Relaxed structures from a DFT study of these cases:
- Sn on In's site with added H near the interface of amorphous HfO2 on amorphous In3GaZn2O8
- Sn on In's site near the interface of amorphous HfO2 on amorphous In3GaZn2O8

They can include metastable forms and reference structures, such as a clean host or a free molecule. Learned potentials proposed many of the starting structures, and made any amorphous part.

A periodic cell (Ga10Hf40In29O160SnZn20, charge +1), relaxed in HSE06:
260
Lattice="11 0 0 0 11 0 0 0 26.6804" pbc="T T T"
O 4.34 5.798 0.329
In 1.715 9.249 0.264
O 5.036 0.054 0.539
O 3.476 8.301 0.721
Ga 0.827 4.087 0.76
O 10.507 5.406 0.927
In 9.643 1.834 0.958
Zn 5.049 1.91 1.112
O 0.411 7.794 1.122
O 7.033 5.33 1.427
Zn 6.902 7.414 1.419
O 7.423 9.681 1.464
O 8.857 7.371 1.569
In 9.599 9.414 1.792
In 1.902 0.953 1.909
O 0.597 2.597 1.92
O 0.684 10.23 1.892
O 1.938 5.08 1.97
In 4.845 9.535 1.953
In 3.655 6.547 2.108
Zn 7.202 0.445 2.245
O 3.548 2.169 2.437
Zn 5.926 4.153 2.422
In 8.894 5.287 2.356
Ga 0.728 6.47 2.407
O 9.22 0.427 2.487
O 6.437 2.309 2.51
O 9.168 3.227 2.783
O 5.378 7.646 2.76
O 3.099 10.424 2.917
Zn 3.014 3.839 3.265
O 2.11 7.375 3.274
O 4.602 5.053 3.441
O 5.758 10.736 3.53
O 10.486 5.994 3.664
In 1.507 9.27 3.675
Zn 4.19 0.86 3.84
O 10.236 9.115 3.89
Zn 7.752 2.448 3.965
In 10.992 3.358 4.004
O 0.623 1.294 4.335
O 7.892 5.644 4.253
In 9.913 0.127 4.527
In 5.762 6.59 4.649
In 9.221 7.406 4.673
O 1.836 4.004 4.753
O 7.265 8.112 4.884
O 7.989 0.699 4.955
In 6.606 9.957 5.287
O 3.439 1.321 5.506
O 7.057 3.113 5.689
O 9.8 3.696 5.652
O 3.812 6.909 5.652
O 1.814 9.332 5.728
Ga 8.093 4.665 5.857
In 2.578 5.274 6.2
In 1.503 1.083 6.252
O 4.716 9.718 6.306
O 6.305 5.531 6.353
Ga 3.325 8.481 6.46
O 10.621 10.993 6.548
O 9.898 7.889 6.572
Zn 5.485 3.619 6.827
Ga 4.235 0.411 6.9
In 7.593 1.433 6.953
Zn 0.309 9.146 6.991
O 7.378 10.37 7.187
O 5.532 1.596 7.397
O 3.819 4.265 7.47
O 8.799 5.28 7.487
O 1.011 5.479 7.502
In 10.565 3.938 7.667
O 2.722 0.26 7.921
O 0.825 2.203 7.933
Ga 9.161 7.001 7.954
O 9.052 2.312 8.07
Zn 6.332 6.074 8.166
O 2.785 8.099 8.181
In 10.281 0.582 8.555
O 7.53 7.516 8.75
O 6.297 4.161 8.843
Zn 1.49 6.704 8.948
O 0.444 9.707 8.917
In 6.966 9.6 9.03
O 10.437 7.048 9.329
Zn 5.394 1.294 9.395
Zn 2.121 1.863 9.363
In 4.287 4.418 9.508
In 2.637 9.734 9.511
O 5.019 10.362 9.579
O 7.25 1.329 9.727
In 7.993 3.381 9.747
O 8.941 10.071 9.663
O 10.011 4.226 9.8
O 3.962 2.418 9.898
O 5.148 6.534 9.869
Ga 10.293 8.839 10.182
O 2.691 5.56 10.255
O 10.367 1.144 10.523
O 1.722 7.906 10.703
O 2.332 0.359 10.758
Ga 9.768 5.878 10.787
In 6.949 7.041 11.005
In 8.433 0.588 11.238
O 1.605 2.876 11.168
O 7.965 5.259 11.169
Sn 3.659 7.131 11.172
O 6.723 9.082 11.158
O 9.104 7.639 11.293
In 10.574 2.974 11.589
O 3.737 9.061 11.573
Ga 5.244 10.113 11.557
Zn 0.726 0.324 11.798
O 8.492 2.699 11.78
In 3.572 1.854 11.931
O 10.824 9.555 11.93
O 4.013 3.989 12.15
In 2.002 4.67 12.105
O 5.472 0.867 12.224
O 10.864 5.218 12.156
O 5.306 6.724 12.515
In 1.286 8.255 12.757
Zn 7.997 4.193 12.913
O 2.646 6.544 13.009
O 8.127 10.683 13.042
O 10.836 1.434 13.14
In 9.085 8.76 13.057
Ga 4.909 5.064 13.296
O 2.639 0.977 13.574
O 5.248 9.853 13.696
O 6.355 4.112 13.825
O 10.666 7.467 13.818
O 1.188 3.887 13.941
O 7.699 7.64 14.024
Zn 5.851 8.026 13.983
Hf 6.364 0.427 14.252
Zn 3.389 10.334 14.33
O 9.177 4.54 14.408
Hf 10.931 5.54 14.353
O 2.266 8.715 14.559
Zn 9.778 0.685 14.684
Hf 1.181 1.972 14.688
O 4.279 5.307 15.027
O 5.198 1.919 15.113
O 8.071 0.443 15.407
Hf 3.131 7.022 15.386
O 0.493 10.907 15.38
O 10.432 2.398 15.65
Zn 8.25 6.711 15.574
O 1.457 5.924 15.749
O 4.901 7.979 15.684
Hf 5.798 3.9 15.803
O 2.446 2.337 16.232
O 9.982 5.937 16.221
O 5.858 10.771 16.202
O 3.118 10.676 16.283
O 7.465 2.809 16.393
Hf 9.255 3.833 16.434
O 6.913 5.463 16.399
Hf 1.358 9.737 16.721
Hf 4.324 1.189 16.862
O 7.651 7.957 17.052
O 2.452 7.826 17.214
Hf 5.819 8.941 17.219
Hf 7.783 0.925 17.335
O 4.612 3.396 17.35
O 10.79 8.282 17.385
O 0.149 4.12 17.566
Hf 0.624 6.39 17.603
O 9.474 10.703 17.681
Hf 2.038 3.318 17.902
O 9.248 2.106 18.232
O 8.648 4.675 18.197
O 5.94 1.282 18.332
Hf 7.088 6.026 18.36
Hf 9.047 8.822 18.355
O 5.321 7.41 18.451
O 4.502 9.915 18.537
O 7.223 10.037 18.531
O 1.284 10.69 18.484
O 3.359 1.877 18.685
O 2.174 5.203 18.678
O 0.899 2.163 19.123
Hf 10.486 0.594 19.24
O 5.984 4.804 19.314
Hf 10.065 3.707 19.428
Hf 5.236 3 19.462
O 10.702 5.908 19.485
O 8.352 7.207 19.5
Hf 3.667 8.178 19.465
O 1.558 7.766 19.78
O 10.029 9.508 20.002
Hf 5.898 10.724 20.043
Hf 2.496 0.707 20.121
O 6.827 2.446 20.517
Hf 1.548 5.813 20.621
O 4.516 1.057 20.74
O 9.831 1.979 20.698
O 8.713 4.526 20.713
O 3.655 6.546 20.652
O 2.726 9.76 20.78
O 5.065 9.042 20.922
O 0.631 0.22 21.009
O 0.486 4.028 21.028
Hf 9.315 6.361 21.14
O 4.308 3.703 21.162
Hf 0.716 9.102 21.205
O 7.321 10.644 21.39
O 2.299 1.958 21.735
O 0.121 7.005 21.87
Hf 7.501 3.503 21.995
Hf 0.312 2.182 22.086
O 8.058 7.621 22.102
Hf 4.4 5.507 22.25
O 6.42 5.222 22.393
O 2.263 5.658 22.526
Hf 3.9 9.171 22.633
Hf 4.16 2.173 22.671
Hf 8.221 9.534 22.67
O 1.968 8.583 22.839
O 10.235 9.418 22.803
O 4.213 0.066 23.137
O 8.872 5.37 23.068
O 6.204 2.378 23.262
O 8.907 2.631 23.277
O 4.793 7.394 23.277
O 4.04 4.066 23.649
O 0.597 0.704 23.721
O 0.43 3.279 23.822
Hf 7.281 6.593 23.802
Hf 1.355 6.877 23.822
O 7.295 8.652 24.266
O 8.623 10.922 24.254
O 3.215 1.851 24.578
Hf 9.718 4.238 24.56
Hf 7.545 1.715 24.674
Hf 10.523 10.268 24.692
O 6.145 0.21 24.95
O 10.945 5.928 24.915
O 3.757 9.228 24.856
O 5.768 5.828 25.003
O 2.817 6.323 25.043
O 0.595 8.523 25.244
Hf 4.135 0.145 25.279
Hf 1.169 1.927 25.258
O 8.036 3.521 25.48
O 8.436 6.246 25.477
Hf 3.844 4.358 25.616
Hf 4.499 7.41 25.591
Hf 7.31 9.904 26.069
O 10.852 0.595 26.193
O 10.593 3.142 26.213
O 9.309 9.166 26.218
O 2.161 3.527 26.292
Zn 6.764 4.704 26.305
O 5.266 3.22 26.42
Hf 10.037 7.128 26.367
O 2.376 0.304 26.506
O 7.956 0.979 26.637
O 6.047 8.327 26.553

A periodic cell (Ga10Hf40In29O160SnZn20, net moment 1 μB), relaxed in HSE06:
260
Lattice="11 0 0 0 11 0 0 0 26.6804" pbc="T T T"
O 4.333 5.787 0.319
In 1.715 9.244 0.266
O 5.038 0.041 0.522
O 3.48 8.293 0.706
Ga 0.818 4.083 0.754
O 10.489 5.392 0.903
In 9.631 1.832 0.957
Zn 5.055 1.899 1.11
O 0.42 7.77 1.103
O 7.025 5.322 1.419
Zn 6.898 7.406 1.413
O 8.854 7.366 1.543
O 7.418 9.681 1.455
In 9.595 9.406 1.793
In 1.887 0.948 1.925
O 0.585 2.589 1.899
O 0.681 10.214 1.88
O 1.932 5.075 1.96
In 4.84 9.533 1.954
In 3.657 6.536 2.105
Zn 7.206 0.425 2.291
In 8.89 5.284 2.35
O 3.546 2.164 2.425
Zn 5.938 4.147 2.446
Ga 0.732 6.468 2.408
O 9.22 0.418 2.478
O 6.438 2.298 2.502
O 5.379 7.641 2.744
O 9.161 3.222 2.768
O 3.096 10.419 2.912
Zn 3.013 3.829 3.268
O 2.115 7.376 3.265
O 4.597 5.048 3.438
O 5.752 10.723 3.533
O 10.484 5.983 3.653
In 1.506 9.268 3.689
Zn 4.191 0.861 3.835
O 10.237 9.102 3.882
Zn 7.756 2.451 3.965
In 10.983 3.359 4.003
O 7.883 5.636 4.243
O 0.631 1.292 4.314
In 9.917 0.119 4.526
In 5.758 6.591 4.65
In 9.222 7.401 4.683
O 1.832 3.999 4.752
O 7.987 0.697 4.946
O 7.263 8.106 4.884
In 6.609 9.951 5.3
O 3.443 1.329 5.499
O 7.049 3.114 5.683
O 9.791 3.7 5.653
O 3.815 6.909 5.651
O 1.823 9.324 5.741
Ga 8.087 4.668 5.858
In 1.502 1.108 6.246
In 2.571 5.278 6.197
O 4.721 9.72 6.322
O 6.304 5.529 6.355
O 10.629 0.003 6.548
Ga 3.333 8.477 6.472
O 9.9 7.898 6.58
Zn 5.478 3.622 6.822
Ga 4.235 0.418 6.893
In 7.595 1.439 6.945
Zn 0.313 9.155 6.994
O 7.388 10.375 7.197
O 5.532 1.601 7.404
O 3.808 4.259 7.468
O 8.796 5.287 7.492
O 1.008 5.488 7.507
In 10.562 3.946 7.669
O 2.726 0.279 7.925
O 0.823 2.214 7.94
Ga 9.166 7.006 7.962
O 9.044 2.32 8.08
Zn 6.339 6.081 8.165
O 2.8 8.098 8.2
In 10.279 0.589 8.553
O 7.533 7.52 8.763
O 6.293 4.175 8.851
O 0.448 9.714 8.925
Zn 1.495 6.711 8.951
In 6.964 9.606 9.038
O 10.443 7.053 9.341
Zn 5.386 1.297 9.391
Zn 2.129 1.871 9.36
In 4.282 4.431 9.499
In 2.638 9.747 9.507
O 5.007 10.362 9.602
O 7.239 1.333 9.744
In 7.987 3.384 9.75
O 8.941 10.075 9.677
O 10.01 4.233 9.81
O 3.964 2.431 9.91
O 5.144 6.551 9.877
Ga 10.296 8.845 10.188
O 2.692 5.567 10.273
O 10.367 1.148 10.526
O 1.732 7.919 10.717
O 2.337 0.366 10.765
Ga 9.77 5.884 10.795
In 6.95 7.047 11.001
In 8.432 0.59 11.242
O 1.606 2.881 11.181
O 7.966 5.265 11.182
Sn 3.661 7.149 11.181
O 6.723 9.09 11.177
O 9.107 7.645 11.303
In 10.573 2.98 11.581
O 3.733 9.071 11.64
Ga 5.24 10.12 11.564
Zn 0.726 0.33 11.792
O 8.493 2.701 11.791
In 3.572 1.858 11.937
O 10.826 9.563 11.942
In 2.003 4.678 12.115
O 5.472 0.869 12.246
O 4.004 3.985 12.181
O 10.867 5.227 12.17
O 5.308 6.723 12.526
In 1.294 8.271 12.77
Zn 8.001 4.2 12.916
O 2.644 6.555 13.039
O 10.842 1.441 13.142
In 9.087 8.766 13.062
O 8.135 10.694 13.056
Ga 4.913 5.066 13.304
O 2.642 0.979 13.586
O 5.26 9.857 13.725
O 6.361 4.114 13.835
O 10.672 7.478 13.833
O 1.191 3.897 13.958
O 7.704 7.65 14.038
Zn 5.855 8.027 13.98
Hf 6.37 0.433 14.253
Zn 3.395 10.334 14.327
O 9.177 4.554 14.417
Hf 10.936 5.55 14.359
O 2.256 8.726 14.593
Zn 9.777 0.689 14.671
Hf 1.182 1.98 14.685
O 4.284 5.307 15.039
O 5.201 1.924 15.122
O 8.076 0.452 15.413
Hf 3.135 7.02 15.388
O 0.491 10.912 15.384
O 10.43 2.4 15.65
Zn 8.257 6.707 15.575
O 4.904 7.978 15.686
Hf 5.799 3.901 15.807
O 1.462 5.929 15.762
O 2.447 2.337 16.235
O 9.988 5.941 16.231
O 5.87 10.78 16.215
O 3.125 10.68 16.285
O 7.466 2.813 16.401
Hf 9.258 3.834 16.433
O 6.915 5.466 16.401
Hf 1.366 9.736 16.706
Hf 4.327 1.19 16.865
O 7.652 7.956 17.053
O 2.47 7.823 17.232
Hf 5.822 8.943 17.217
Hf 7.782 0.924 17.337
O 4.609 3.399 17.355
O 10.796 8.284 17.383
O 0.152 4.117 17.568
Hf 0.63 6.394 17.613
O 9.473 10.701 17.68
Hf 2.041 3.317 17.903
O 9.252 2.102 18.233
O 8.648 4.673 18.197
O 5.94 1.283 18.338
Hf 7.091 6.026 18.36
Hf 9.05 8.82 18.351
O 5.325 7.41 18.45
O 4.501 9.914 18.533
O 7.224 10.034 18.534
O 1.287 10.688 18.477
O 3.36 1.876 18.685
O 2.178 5.2 18.682
O 0.902 2.158 19.12
Hf 10.489 0.59 19.235
O 5.982 4.808 19.312
Hf 10.066 3.702 19.427
Hf 3.657 8.174 19.448
Hf 5.237 3.001 19.464
O 10.7 5.902 19.485
O 8.357 7.205 19.498
O 1.547 7.757 19.77
O 10.028 9.506 19.999
Hf 5.896 10.719 20.042
Hf 2.497 0.702 20.117
O 6.829 2.455 20.516
Hf 1.545 5.807 20.622
O 3.65 6.551 20.649
O 4.517 1.055 20.738
O 9.834 1.972 20.694
O 8.712 4.521 20.706
O 2.725 9.751 20.766
O 5.066 9.041 20.916
O 0.633 0.212 21.005
O 0.486 4.024 21.025
Hf 9.314 6.354 21.14
O 4.298 3.704 21.155
Hf 0.715 9.097 21.2
O 7.322 10.645 21.386
O 2.297 1.953 21.728
O 0.119 7.001 21.866
Hf 7.502 3.507 21.999
Hf 0.311 2.175 22.088
O 8.058 7.616 22.095
Hf 4.397 5.508 22.247
O 6.415 5.222 22.385
O 2.261 5.656 22.523
Hf 3.902 9.165 22.626
Hf 4.157 2.17 22.668
Hf 8.224 9.53 22.662
O 1.969 8.58 22.829
O 10.238 9.411 22.794
O 4.204 0.063 23.127
O 8.864 5.36 23.055
O 6.2 2.377 23.251
O 8.909 2.626 23.269
O 4.796 7.389 23.268
O 4.037 4.064 23.641
O 0.594 0.701 23.715
O 0.43 3.276 23.814
Hf 7.276 6.592 23.8
Hf 1.353 6.878 23.822
O 8.625 10.92 24.236
O 7.294 8.652 24.253
O 3.212 1.85 24.569
Hf 9.716 4.234 24.558
Hf 7.544 1.707 24.665
Hf 10.52 10.262 24.691
O 3.762 9.222 24.844
O 6.142 0.204 24.931
O 10.942 5.924 24.901
O 5.765 5.821 24.996
O 2.816 6.32 25.032
O 0.597 8.52 25.233
Hf 4.13 0.141 25.274
Hf 1.164 1.918 25.26
O 8.024 3.521 25.461
O 8.436 6.239 25.459
Hf 3.839 4.348 25.61
Hf 4.497 7.405 25.592
Hf 7.304 9.906 26.066
O 10.847 0.586 26.185
O 10.583 3.13 26.196
O 9.304 9.161 26.203
O 2.149 3.53 26.277
Zn 6.75 4.688 26.305
O 5.258 3.2 26.398
Hf 10.034 7.123 26.361
O 2.372 0.303 26.494
O 6.057 8.312 26.533
O 7.958 0.975 26.612

A periodic cell (Ga10HHf40In29O160SnZn20, charge +2), relaxed in r2SCAN:
261
Lattice="11 0 0 0 11 0 0 0 26.6804" pbc="T T T"
O 4.373 5.771 0.326
In 1.748 9.277 0.279
O 5.09 0.045 0.533
O 3.503 8.287 0.733
Ga 0.846 4.113 0.765
O 10.534 5.43 0.928
In 9.642 1.859 0.96
Zn 5.081 1.911 1.092
O 0.431 7.81 1.141
O 7.027 5.329 1.425
Zn 6.928 7.419 1.421
O 7.436 9.678 1.478
O 8.876 7.368 1.571
In 9.634 9.409 1.804
O 0.604 2.64 1.932
O 0.722 10.232 1.926
In 1.897 0.977 1.993
O 1.965 5.078 2
In 4.882 9.532 1.966
In 3.684 6.534 2.114
Zn 7.242 0.444 2.257
In 8.905 5.297 2.338
O 3.587 2.182 2.423
Zn 5.95 4.14 2.445
Ga 0.757 6.482 2.423
O 9.259 0.424 2.48
O 6.446 2.294 2.5
O 9.164 3.23 2.768
O 5.419 7.636 2.77
O 3.152 10.437 2.952
Zn 3.043 3.827 3.281
O 2.144 7.36 3.315
O 4.623 5.039 3.461
O 5.811 10.733 3.541
O 10.536 5.932 3.686
In 1.563 9.269 3.716
Zn 4.276 0.894 3.82
Zn 7.77 2.448 3.944
O 10.285 9.092 3.909
In 0.009 3.416 3.982
O 7.919 5.648 4.236
O 0.703 1.299 4.27
In 9.98 0.129 4.517
In 5.809 6.576 4.646
In 9.285 7.384 4.722
O 1.889 3.917 4.806
O 8.046 0.705 4.915
O 7.319 8.081 4.952
In 6.674 9.95 5.29
O 3.547 1.378 5.492
O 7.064 3.103 5.656
O 9.81 3.686 5.654
O 3.874 6.897 5.667
Ga 8.11 4.652 5.827
O 1.9 9.314 5.779
In 1.581 1.206 6.202
In 2.639 5.254 6.199
O 6.31 5.45 6.332
O 4.789 9.723 6.354
O 10.732 0.024 6.535
Ga 3.407 8.464 6.485
O 10.002 7.938 6.601
Ga 4.327 0.446 6.886
In 7.66 1.462 6.901
Zn 5.484 3.623 6.914
Zn 0.404 9.187 7.038
O 7.512 10.394 7.158
O 5.606 1.633 7.429
O 8.808 5.373 7.454
O 1.034 5.477 7.473
O 3.807 4.298 7.595
In 10.556 3.961 7.678
O 2.801 0.342 7.899
O 0.865 2.255 7.906
Ga 9.287 7.074 8.01
O 9.078 2.338 8.079
Zn 6.607 5.996 8.103
O 2.926 8.045 8.252
In 10.33 0.573 8.534
O 7.626 7.55 8.785
O 6.313 4.143 8.907
Zn 1.561 6.68 8.877
O 0.617 9.704 8.976
In 7.132 9.697 9.041
Zn 2.184 1.925 9.293
H 4.555 7.205 9.313
Zn 5.485 1.393 9.434
O 10.605 7.052 9.362
In 2.79 9.829 9.422
In 4.277 4.536 9.639
O 5.222 6.533 9.559
O 9.117 10.048 9.636
O 5.175 10.445 9.55
O 7.343 1.212 9.772
In 7.996 3.314 9.782
O 9.956 4.28 9.804
O 3.994 2.471 9.88
Ga 10.517 8.822 10.354
O 10.429 1.272 10.46
O 2.655 5.987 10.46
O 2.373 0.398 10.747
Ga 9.732 5.916 10.791
In 6.83 7.054 10.958
O 1.586 2.888 11.102
O 3.882 8.965 11.076
O 7.869 5.301 11.217
O 9.137 7.641 11.248
In 8.613 0.541 11.298
O 6.834 9.091 11.262
O 1.195 8.319 11.438
Ga 5.282 10.123 11.52
In 10.541 3.041 11.637
Zn 0.736 0.411 11.692
O 8.474 2.7 11.817
In 3.552 1.852 11.912
Sn 2.966 7.499 11.93
O 4.016 4.037 12.025
In 1.96 4.656 12.021
O 10.323 9.933 12.037
O 10.809 5.217 12.149
O 5.416 0.893 12.231
O 4.945 6.793 12.525
Zn 7.986 4.224 12.94
In 8.656 8.768 12.927
O 10.792 1.401 13.134
O 7.969 10.8 13.122
Ga 4.881 5.063 13.258
O 2.194 6.263 13.355
In 0.667 9.044 13.436
O 5.191 9.808 13.547
O 2.577 0.955 13.579
O 6.328 4.148 13.829
O 1.127 3.825 13.875
O 7.473 7.469 13.947
O 10.357 7.544 13.943
O 2.673 8.575 13.946
Zn 5.667 7.986 14.034
Hf 6.255 0.426 14.251
Hf 10.955 5.64 14.286
O 9.284 4.447 14.368
Zn 3.408 10.345 14.382
Zn 9.65 0.579 14.627
Hf 1.129 2.038 14.624
O 4.223 5.248 15
O 5.141 1.947 15.142
O 0.267 10.317 15.112
Hf 3.027 6.908 15.272
O 7.941 0.376 15.499
Zn 8.227 6.755 15.555
O 10.4 2.17 15.694
O 4.758 7.915 15.737
Hf 5.755 3.911 15.825
O 1.424 5.762 15.788
O 5.539 10.65 16.044
O 2.374 2.324 16.211
O 9.944 5.944 16.172
O 2.835 10.678 16.245
O 7.477 2.847 16.369
Hf 9.307 3.804 16.382
O 6.839 5.513 16.38
Hf 4.188 1.145 16.828
O 2.127 7.913 16.905
Hf 1.128 9.707 16.887
O 7.609 7.998 17.026
Hf 5.754 8.929 17.193
O 4.491 3.445 17.346
Hf 7.805 1.001 17.376
O 0.127 4.092 17.526
O 10.64 8.246 17.488
Hf 0.528 6.376 17.563
O 9.549 10.729 17.69
Hf 2.043 3.347 17.885
O 8.66 4.698 18.124
O 5.884 1.307 18.222
O 9.23 2.138 18.278
Hf 7.097 6.017 18.337
Hf 8.95 8.871 18.418
O 5.296 7.44 18.482
O 4.47 9.957 18.525
O 7.194 10.126 18.477
O 1.229 10.708 18.602
O 3.311 1.854 18.666
O 2.143 5.239 18.651
O 0.871 2.213 19.151
Hf 10.445 0.634 19.321
O 5.999 4.771 19.274
Hf 5.187 3.001 19.424
Hf 10.07 3.751 19.426
O 10.697 5.929 19.466
O 8.322 7.219 19.498
Hf 3.758 8.256 19.608
O 1.632 7.839 19.774
Hf 5.912 10.829 20.037
O 9.978 9.541 20.063
Hf 2.461 0.757 20.172
O 6.805 2.348 20.436
Hf 1.565 5.86 20.604
O 4.489 1.098 20.737
O 9.777 2.052 20.74
O 8.663 4.567 20.661
O 3.698 6.546 20.658
O 2.733 9.835 20.856
O 0.458 4.089 21.048
O 5.093 9.118 20.963
O 0.591 0.271 21.077
O 4.328 3.724 21.147
Hf 9.319 6.383 21.147
Hf 0.718 9.137 21.227
O 7.35 10.672 21.358
O 2.28 2.024 21.765
O 0.142 7.051 21.831
Hf 7.511 3.44 21.914
Hf 0.282 2.242 22.13
O 8.051 7.648 22.08
Hf 4.442 5.526 22.26
O 6.462 5.191 22.379
O 2.278 5.679 22.511
Hf 4.153 2.208 22.683
Hf 3.901 9.216 22.698
Hf 8.241 9.557 22.662
O 10.251 9.419 22.828
O 1.977 8.607 22.865
O 8.938 5.428 23.051
O 4.203 0.116 23.156
O 6.216 2.376 23.216
O 8.922 2.665 23.255
O 4.815 7.418 23.277
O 4.052 4.089 23.641
O 0.602 0.736 23.75
O 0.451 3.322 23.849
Hf 7.313 6.602 23.794
Hf 1.379 6.881 23.828
O 8.64 10.959 24.245
O 7.32 8.669 24.263
O 3.232 1.905 24.605
Hf 9.725 4.272 24.564
Hf 7.546 1.736 24.672
Hf 10.53 10.285 24.714
O 6.155 0.224 24.929
O 10.973 5.942 24.927
O 3.782 9.255 24.884
O 5.793 5.832 24.985
O 2.837 6.331 25.044
Hf 4.15 0.188 25.304
Hf 1.18 1.939 25.294
O 0.61 8.536 25.261
O 8.048 3.538 25.48
O 8.461 6.248 25.474
Hf 3.865 4.334 25.616
Hf 4.523 7.406 25.597
Hf 7.309 9.922 26.078
O 10.868 0.597 26.23
O 10.603 3.16 26.216
O 9.31 9.181 26.221
O 2.179 3.548 26.311
Zn 6.771 4.714 26.304
O 5.311 3.175 26.357
Hf 10.067 7.151 26.363
O 2.404 0.343 26.533
O 7.952 0.99 26.637
O 6.072 8.318 26.555
